Relaxed surfaces of HfZr2N4 (Fd-3m)

Miller indices refer to the conventional cell with roughly a = 9.1 Å. A slab's termination, or an adsorbate's site, needn't be the most stable one. Unless it was free, the lattice is the bulk crystal's, which may come from another functional.

A (100) slab (12 Hf, 48 N and 24 Zr atoms), relaxed in r2SCAN with the first 30 atoms held:
84
Lattice="6.4398 0 0 0 12.8796 0 0 0 28.6609" pbc="T T F"
Hf 3.22 4.83 12.054
Hf 3.22 11.27 12.054
N 1.518 1.61 13.127
N 4.922 1.61 13.127
N 1.518 8.05 13.127
N 4.922 8.05 13.127
Zr 0 0 13.192
Zr 0 3.22 13.192
Zr 0 6.44 13.192
Zr 0 9.66 13.192
N 1.518 4.83 13.257
N 4.922 4.83 13.257
N 1.518 11.27 13.257
N 4.922 11.27 13.257
Hf 3.22 1.61 14.33
Hf 3.22 8.05 14.33
N 0 3.312 15.404
N 0 6.348 15.404
N 0 9.752 15.404
N 0 12.788 15.404
N 3.22 3.312 15.534
Zr 1.61 4.83 15.469
Zr 4.83 4.83 15.469
N 3.22 6.348 15.534
N 3.22 9.752 15.534
Zr 1.61 11.27 15.469
Zr 4.83 11.27 15.469
N 3.22 12.788 15.534
Hf 0 1.61 16.607
Hf 0 8.05 16.607
N 1.791 4.83 8.608
N 4.649 4.83 8.608
N 1.547 11.27 8.575
N 4.893 11.27 8.575
Zr 3.22 3.285 8.709
Zr 3.22 6.375 8.709
N 1.703 1.403 8.788
N 4.737 1.403 8.788
N 1.703 8.257 8.788
N 4.737 8.257 8.788
Zr 3.22 9.737 8.824
Zr 3.22 12.802 8.824
Hf 0 9.684 8.872
Hf 0 12.855 8.872
Hf 0 4.83 9.675
N 3.22 3.176 10.788
N 3.22 6.484 10.789
N 3.22 0.094 10.903
N 0 0.243 10.896
Zr 1.607 1.679 10.931
Zr 4.833 1.679 10.931
Zr 1.607 7.98 10.931
Zr 4.833 7.98 10.931
N 0 9.416 10.896
N 3.22 9.566 10.903
N 0 3.194 10.996
N 0 6.465 10.996
Zr 3.22 0.064 17.62
Zr 3.22 9.596 17.62
N 1.696 4.83 17.719
N 4.744 4.83 17.72
N 1.779 11.27 17.704
N 4.661 11.27 17.704
N 1.676 1.602 17.814
N 4.764 1.602 17.814
N 1.676 8.057 17.814
N 4.763 8.057 17.814
Zr 3.22 3.27 17.854
Zr 3.22 6.389 17.854
Hf 0 4.83 18.993
Hf 1.551 11.27 19.73
Hf 4.889 11.27 19.729
Zr 1.547 1.631 19.903
Zr 4.893 1.631 19.903
N 3.22 2.814 19.893
N 3.22 6.845 19.893
Zr 1.547 8.029 19.903
Zr 4.893 8.028 19.903
N 3.22 9.787 19.88
N 3.22 12.752 19.88
N 0 3.03 20.019
N 0 6.63 20.019
N 0 9.752 20.1
N 0 12.787 20.101

A (110) slab (16 Hf, 64 N and 32 Zr atoms), relaxed in r2SCAN:
112
Lattice="6.4398 0 0 0 18.2145 0 0 0 28.0635" pbc="T T F"
N 4.75 0.346 7.804
N 4.917 9.453 7.804
Zr 4.886 2.426 7.852
Zr 4.781 11.533 7.852
N 6.071 4.242 7.999
N 3.596 13.35 7.999
N 3.159 2.484 8.91
N 0.068 11.591 8.91
Zr 3.165 0.001 9.219
Hf 1.233 3.473 9.154
Hf 5.093 5.643 9.22
N 3.328 6.783 9.21
Zr 3.544 8.909 9.224
Zr 0.062 9.109 9.219
Hf 1.994 12.581 9.154
Hf 4.574 14.75 9.22
N 6.339 15.891 9.21
Zr 6.123 18.017 9.224
N 0.08 7.062 9.285
N 3.147 16.169 9.285
N 6.316 1.976 9.359
N 3.351 11.083 9.359
Zr 1.731 6.759 10.527
Zr 1.497 15.866 10.527
N 1.727 9.022 10.598
N 1.5 18.129 10.598
N 4.66 0.044 10.704
N 5.007 9.151 10.704
N 4.838 4.428 10.939
N 1.517 4.596 10.864
N 4.829 13.535 10.939
N 1.71 13.703 10.864
Zr 4.839 2.262 10.973
Zr 4.828 11.369 10.973
Hf 1.566 1.111 12.328
Hf 1.661 10.218 12.328
N 3.254 2.323 12.386
N 6.301 2.303 12.428
Zr 3.173 4.541 12.395
Zr 6.407 4.611 12.431
N 0.06 6.74 12.423
N 3.137 6.737 12.39
Hf 4.846 7.933 12.422
N 3.366 11.41 12.428
N 6.414 11.431 12.386
Zr 0.054 13.648 12.395
Zr 3.26 13.718 12.431
N 0.091 15.844 12.39
N 3.167 15.847 12.423
Hf 4.821 17.04 12.422
N 1.587 4.603 13.903
Zr 1.614 6.896 13.863
N 1.64 13.71 13.903
Zr 1.614 16.003 13.863
N 4.771 4.488 13.963
N 1.594 9.042 14.043
N 4.896 13.595 13.963
N 1.633 18.15 14.043
N 4.819 0.049 14.106
Zr 4.794 2.341 14.145
N 4.848 9.156 14.106
Zr 4.873 11.448 14.145
Zr 0.014 0.058 15.582
N 3.27 2.174 15.628
N 6.344 2.195 15.576
Hf 1.575 3.377 15.586
N 0.046 6.872 15.626
N 3.094 6.863 15.578
Zr 6.417 9.095 15.611
Zr 3.213 9.165 15.582
N 3.323 11.302 15.576
N 6.397 11.281 15.628
Hf 1.652 12.484 15.586
N 0.133 15.97 15.578
N 3.181 15.979 15.626
Zr 3.25 18.202 15.611
Hf 4.786 5.665 15.68
Hf 4.881 14.772 15.68
Zr 1.623 6.817 17.036
Zr 1.604 15.924 17.036
N 4.904 0.041 17.143
N 1.649 8.982 17.071
N 4.763 9.148 17.143
N 1.578 18.09 17.071
N 1.437 4.598 17.304
N 1.79 13.705 17.304
N 4.714 4.466 17.407
N 4.953 13.574 17.407
Zr 4.702 2.204 17.48
Zr 4.965 11.312 17.48
N 6.358 2.506 18.717
N 3.104 6.526 18.653
N 3.309 11.614 18.717
N 0.124 15.633 18.653
Hf 1.345 1.089 18.793
N 3.111 2.229 18.805
Zr 2.9 4.354 18.786
Zr 6.382 4.554 18.785
Hf 1.882 10.196 18.793
N 0.116 11.336 18.805
Zr 0.328 13.461 18.786
Zr 3.285 13.662 18.785
Hf 4.461 8.026 18.851
Hf 5.206 17.133 18.851
N 6.391 7.041 19.089
N 3.277 16.148 19.089
N 2.862 8.794 20.01
N 0.365 17.901 20.01
N 1.524 4.899 20.203
Zr 1.673 6.979 20.156
N 1.703 14.006 20.203
Zr 1.554 16.086 20.156

A (100) slab (6 Hf, 24 N and 12 Zr atoms), relaxed in r2SCAN:
42
Lattice="6.4398 0 0 0 6.4398 0 0 0 28.7909" pbc="T T F"
N 3.141 6.382 7.515
N 2.069 3.162 7.818
Zr 3.133 1.536 8.585
Zr 3.131 4.788 8.586
Hf 0.546 3.163 9.129
N 5.061 1.74 9.624
N 5.061 4.585 9.624
N 1.474 1.458 9.904
N 1.473 4.866 9.906
Zr 6.22 6.383 9.996
Hf 4.825 3.163 11.125
N 0.01 6.383 12.009
Zr 1.702 1.516 12.074
N 0.141 3.162 12.143
Zr 1.702 4.81 12.074
N 3.079 3.163 12.187
N 3.11 6.383 12.268
Hf 4.812 6.383 13.35
N 1.598 1.676 14.314
N 1.598 4.649 14.314
Zr 0 3.163 14.395
Zr 3.22 3.163 14.395
N 4.842 1.676 14.477
N 4.842 4.649 14.476
Hf 1.627 6.383 15.441
N 3.329 6.383 16.523
N 3.361 3.163 16.604
N 6.299 3.162 16.647
Zr 4.738 1.516 16.717
Zr 4.738 4.81 16.717
N 6.43 6.383 16.782
Hf 1.615 3.163 17.666
Zr 0.219 6.383 18.795
N 4.966 1.458 18.887
N 4.966 4.866 18.885
N 1.379 1.74 19.167
N 1.379 4.585 19.167
Hf 5.894 3.163 19.662
Zr 3.307 1.536 20.206
Zr 3.308 4.788 20.205
N 4.371 3.162 20.973
N 3.298 6.382 21.276

A (311) slab (16 Hf, 64 N and 32 Zr atoms), relaxed in r2SCAN with the first 42 atoms held:
112
Lattice="11.1541 0 0 3.718 12.3313 0 0 0 25.9838" pbc="T T F"
N 7.489 2.787 11.03
N 9.348 8.952 11.03
Hf 4.648 0.28 11.276
Hf 6.507 6.446 11.276
Zr 8.366 0.841 11.619
Zr 3.718 3.924 11.619
Zr 9.295 3.924 11.619
Zr 10.225 7.006 11.619
Zr 5.577 10.089 11.619
Zr 11.154 10.089 11.619
Hf 0.93 1.401 11.962
Hf 2.789 7.567 11.962
N 11.101 5.061 12.207
N 12.96 11.226 12.207
N 10.118 1.994 12.325
N 11.977 8.159 12.325
N 4.648 2.058 12.364
N 5.524 4.965 12.364
N 6.507 8.223 12.364
N 7.383 11.13 12.364
Zr 6.507 3.083 12.992
Zr 8.366 9.248 12.992
N 7.489 1.201 13.62
N 8.366 4.108 13.62
N 9.348 7.367 13.62
N 10.225 10.273 13.62
N 2.895 4.172 13.659
N 4.754 10.337 13.659
N 1.912 1.105 13.776
N 3.771 7.271 13.776
Hf 12.084 4.764 14.022
Hf 13.943 10.93 14.022
Zr 3.718 2.242 14.365
Zr 9.295 2.242 14.365
Zr 4.648 5.325 14.365
Zr 5.577 8.408 14.365
Zr 11.154 8.408 14.365
Zr 6.507 11.491 14.365
Hf 8.366 5.885 14.708
Hf 10.225 12.051 14.708
N 5.524 3.379 14.953
N 7.383 9.545 14.953
Zr 6.582 6.384 7.723
N 7.417 4.669 8.138
N 8.216 7.377 8.127
N 10.178 9.888 8.143
N 7.505 1.476 8.153
N 2.7 7.631 8.286
N 0.84 1.411 8.377
N 1.962 4.441 8.457
N 3.885 10.632 8.476
Hf 9.991 1.881 8.6
Hf 11.831 8.393 8.601
Zr 4.413 8.759 8.948
Zr 11.085 11.799 8.852
Zr 2.666 2.486 8.982
Zr 9.185 5.639 8.963
Zr 3.451 5.717 8.953
Zr 5.517 11.844 8.989
Hf 6.602 3.027 9.144
Hf 8.495 9.187 9.132
N 5.516 6.724 9.392
N 4.533 3.665 9.492
N 10.096 3.749 9.541
N 10.966 6.715 9.54
N 6.47 9.858 9.468
N 3.62 0.624 9.566
N 9.311 0.417 9.753
N 12.221 9.928 9.78
Zr 12.023 4.716 10.143
Zr 13.959 10.972 10.249
N 10.323 12.013 10.758
N 1.888 2.915 10.902
N 2.738 5.796 10.882
N 8.467 5.853 10.891
N 3.829 9.004 10.912
N 4.714 11.94 10.938
N 10.158 0.392 15.046
N 11.043 3.327 15.072
N 6.405 6.478 15.093
N 12.135 6.535 15.102
N 12.984 9.416 15.082
N 4.549 0.319 15.226
Zr 0.913 1.359 15.734
Zr 2.849 7.615 15.841
N 2.651 2.403 16.204
N 5.561 11.914 16.23
N 3.907 5.616 16.443
N 4.776 8.583 16.443
N 11.252 11.708 16.418
N 8.402 2.474 16.515
N 10.339 8.666 16.492
N 9.357 5.608 16.591
Hf 8.27 9.304 16.84
Hf 6.377 3.145 16.852
Zr 9.355 0.487 16.994
Zr 10.459 3.572 17.036
Zr 11.421 6.614 17.031
Zr 5.687 6.692 17.021
Zr 12.206 9.846 17.001
Zr 3.787 0.533 17.132
Hf 3.041 3.938 17.383
Hf 4.881 10.451 17.384
N 10.987 1.699 17.508
N 12.91 7.89 17.526
N 14.032 10.921 17.607
N 12.173 4.7 17.697
N 4.694 2.443 17.841
N 7.455 7.663 17.845
N 7.367 10.855 17.83
N 6.656 4.954 17.857
Zr 8.291 5.948 18.26

A (310) slab (16 Hf, 64 N and 32 Zr atoms), relaxed in r2SCAN with the first 42 atoms held:
112
Lattice="9.1073 0 0 0 14.3998 0 0 0 25.9232" pbc="T T F"
N 4.489 2.119 11.059
Zr 2.277 2.16 11.141
Hf 3.415 5.76 11.141
N 0.065 9.319 11.059
Zr 2.277 9.36 11.141
Hf 1.138 12.96 11.141
N 0.065 2.201 11.223
N 4.489 9.401 11.223
N 6.895 4.402 11.82
N 6.765 11.602 11.82
N 2.212 4.238 11.902
Zr 0 4.32 11.861
N 2.342 11.438 11.902
Zr 4.554 11.52 11.861
N 9.042 6.439 12.499
N 4.619 13.639 12.499
Hf 5.692 2.88 12.581
Zr 6.83 6.48 12.581
Hf 7.969 10.08 12.581
Zr 6.83 13.68 12.581
N 4.619 6.521 12.663
N 9.042 13.721 12.663
Zr 0 1.44 13.301
N 6.895 1.358 13.342
N 2.212 1.522 13.26
Zr 4.554 8.64 13.301
N 6.765 8.558 13.342
N 2.342 8.722 13.26
N 0.065 3.559 13.939
N 4.489 10.759 13.939
Hf 3.415 0 14.021
Zr 2.277 3.6 14.021
Hf 1.138 7.2 14.021
Zr 2.277 10.8 14.021
N 4.489 3.641 14.103
N 0.065 10.841 14.103
Zr 4.554 5.76 14.741
N 6.765 5.842 14.7
Zr 0 12.96 14.741
N 6.895 13.042 14.7
N 2.342 5.678 14.782
N 2.212 12.878 14.782
N 6.468 5.427 7.568
N 2.378 5.765 7.624
N 7.193 12.626 7.568
N 2.176 12.964 7.624
Zr 4.587 5.984 7.737
Zr 9.074 13.184 7.737
N 0.122 0.757 8.204
N 4.432 7.957 8.204
Hf 1.19 4.342 8.298
Hf 3.364 11.542 8.298
Zr 2.308 0.616 8.374
Zr 2.245 7.816 8.374
N 4.357 0.873 8.48
N 0.196 8.073 8.48
N 2.349 2.841 9.016
N 2.204 10.041 9.016
Zr 4.69 2.791 9.092
Zr 8.971 9.991 9.092
N 6.762 2.872 9.163
N 6.899 10.071 9.163
Zr 6.881 4.956 9.445
Zr 6.78 12.156 9.445
N 4.622 5.048 9.649
N 9.039 12.248 9.649
Hf 7.953 1.375 9.693
Hf 5.708 8.575 9.693
N 0.035 5.07 9.79
N 4.519 12.27 9.79
Zr 9.034 7.184 10.326
Zr 4.627 14.384 10.326
N 2.317 0.106 10.404
N 2.236 7.306 10.404
N 6.92 7.087 10.519
N 6.741 14.287 10.519
Zr 6.702 0.726 15.339
Zr 6.959 7.926 15.339
Hf 8.002 4.368 15.462
Hf 5.659 11.568 15.462
N 4.582 0.806 15.583
N 9.079 8.006 15.583
N 8.992 0.53 15.727
N 4.668 7.73 15.727
N 2.402 3.103 16.205
N 2.152 10.303 16.205
N 6.857 2.821 16.282
Zr 4.544 3.021 16.34
N 6.804 10.021 16.282
Zr 0.01 10.221 16.34
N 4.383 5.043 16.838
Zr 2.119 5.175 16.775
N 0.171 12.243 16.838
Zr 2.434 12.375 16.775
Hf 1.321 1.558 16.98
N 0.032 5.16 16.954
Hf 3.232 8.758 16.98
N 4.521 12.36 16.954
Zr 4.496 0.12 17.544
Zr 0.058 7.32 17.544
N 6.699 0.126 17.569
N 2.214 7.122 17.607
N 6.962 7.326 17.569
N 2.339 14.321 17.607
Hf 5.054 6.795 17.691
Hf 8.607 13.995 17.691
N 4.889 2.078 18.224
Zr 6.957 2.142 18.176
Zr 6.704 9.342 18.176
N 8.772 9.278 18.224
N 9.003 1.486 18.432
N 4.657 8.686 18.432
